Relaxed structures: R-3 ZnPdF6(01-12) on R-3c IrF3(01-12)

1 cell of ZnPdF6(01-12) on 1 of IrF3(01-12), with [2-1-10] along [2-1-10]; the film is strained by +0.5% and −0.1% in the plane and +0.1% along its normal. The learned potential PET-MAD placed the film on the substrate, for up to three pairs of terminations. DFT then relaxed up to 6 Å on each side of the interface, with the rest of the substrate held and the rest of the film rigid, and the same atoms of each slab alone.

The interface (72 F, 12 Ir, 6 Pd and 6 Zn atoms), relaxed in r2SCAN+rVV10:
96
Lattice="4.8882 0 0 0 5.3411 0 0 0 57.6" pbc="T T F"
F 3.962 2.572 7.248
F 0.706 0.537 8.238
F 1.525 3.2 8.26
Ir 4.795 2.254 8.937
Ir 2.336 4.909 8.934
F 3.151 1.306 9.566
F 4.015 3.982 9.57
F 0.826 1.972 10.751
F 1.572 4.66 10.75
F 4.098 0.012 11.91
F 3.241 2.683 11.914
Ir 0 1.739 12.557
Ir 2.449 4.412 12.552
F 1.655 0.795 13.199
F 0.789 3.466 13.199
F 4.023 1.518 14.36
F 3.309 4.189 14.36
F 1.655 2.24 15.521
F 0.789 4.911 15.521
Ir 0 1.301 16.157
Ir 2.444 3.972 16.157
F 3.234 0.362 16.793
F 4.099 3.032 16.793
F 0.865 1.084 17.954
F 1.579 3.755 17.954
F 3.234 1.807 19.115
F 4.099 4.477 19.115
Ir 0 0.867 19.751
Ir 2.444 3.538 19.751
F 0.789 2.599 20.387
F 1.655 5.269 20.387
F 4.023 0.651 21.548
F 3.309 3.321 21.548
F 1.655 1.373 22.709
F 0.789 4.044 22.709
Ir 4.885 0.43 23.352
Ir 2.444 3.101 23.35
F 4.093 2.157 23.993
F 3.234 4.83 23.992
F 1.596 2.877 25.147
F 0.837 0.204 25.163
F 3.266 0.851 26.336
F 4.12 3.528 26.331
Ir 2.463 2.582 26.956
Ir 0.027 5.253 26.978
F 0.81 1.646 27.593
F 1.684 4.319 27.578
F 3.244 2.278 28.733
F 4.077 4.963 28.739
F 1.587 0.368 29.959
F 0.852 3.08 29.973
Pd 0.034 4.729 30.544
Zn 2.476 2.062 30.572
F 4.112 1.041 31.099
F 3.354 3.77 31.116
F 0.793 4.484 32.306
F 1.714 1.824 32.402
F 4.037 2.553 33.58
F 3.284 5.278 33.596
Pd 2.478 1.588 34.148
Zn 0.034 4.257 34.145
F 0.916 0.621 34.708
F 1.671 3.242 34.699
F 3.246 1.349 35.89
F 4.157 4.035 35.982
F 0.839 2.144 37.171
F 1.601 4.76 37.157
Zn 2.475 1.127 37.729
Pd 0.035 3.799 37.73
F 4.115 0.111 38.286
F 3.36 2.831 38.295
F 0.802 3.559 39.477
F 1.713 0.905 39.569
F 4.045 1.629 40.745
F 3.283 4.354 40.758
Pd 2.479 0.668 41.317
Zn 0.031 3.337 41.316
F 1.671 2.321 41.873
F 0.916 5.042 41.883
F 3.246 0.428 43.064
F 4.157 3.115 43.157
F 0.839 1.224 44.346
F 1.601 3.84 44.332
Zn 2.465 0.204 44.937
Pd 0.039 2.879 44.894
F 3.381 1.902 45.495
F 4.114 4.526 45.472
F 0.856 2.636 46.616
F 1.727 5.317 46.785
F 4.014 0.774 48.077
F 3.319 3.44 48.066
Zn 0.1 2.445 48.407
Pd 2.465 5.09 48.6
F 0.92 4.064 49.143
F 1.588 1.382 49.153
F 3.173 4.888 50.306

The strained slab of R-3 ZnPdF6(01-12) alone (36 F, 6 Pd and 6 Zn atoms), relaxed in r2SCAN+rVV10:
48
Lattice="4.8882 0 0 0 5.3411 0 0 0 35.84" pbc="T T F"
F 4.218 4.907 7.14
F 1.583 0.373 8.316
F 0.906 3.063 8.296
Pd 0.034 4.695 8.849
Zn 2.396 2.003 9.044
F 4.068 1.004 9.372
F 3.369 3.674 9.361
F 0.763 4.455 10.66
F 1.643 1.802 10.835
F 4.004 2.541 11.956
F 3.272 5.267 11.98
Zn 0.031 4.24 12.502
Pd 2.46 1.568 12.554
F 0.905 0.601 13.105
F 1.659 3.222 13.095
F 3.235 1.329 14.287
F 4.146 4.016 14.379
F 0.828 2.124 15.568
F 1.589 4.74 15.554
Zn 2.464 1.107 16.126
Pd 0.024 3.779 16.127
F 4.103 0.091 16.683
F 3.349 2.812 16.692
F 0.791 3.54 17.874
F 1.701 0.885 17.966
F 4.033 1.609 19.142
F 3.272 4.335 19.155
Pd 2.468 0.649 19.714
Zn 0.02 3.318 19.713
F 1.659 2.302 20.27
F 0.905 5.022 20.279
F 3.235 0.409 21.461
F 4.146 3.096 21.553
F 0.828 1.204 22.742
F 1.589 3.82 22.729
Zn 2.454 0.184 23.334
Pd 0.028 2.86 23.291
F 3.37 1.883 23.892
F 4.103 4.507 23.869
F 0.844 2.616 25.013
F 1.716 5.298 25.182
F 4.003 0.754 26.474
F 3.307 3.42 26.463
Zn 0.088 2.425 26.804
Pd 2.454 5.071 26.997
F 1.576 1.362 27.55
F 0.909 4.044 27.54
F 3.161 4.869 28.703
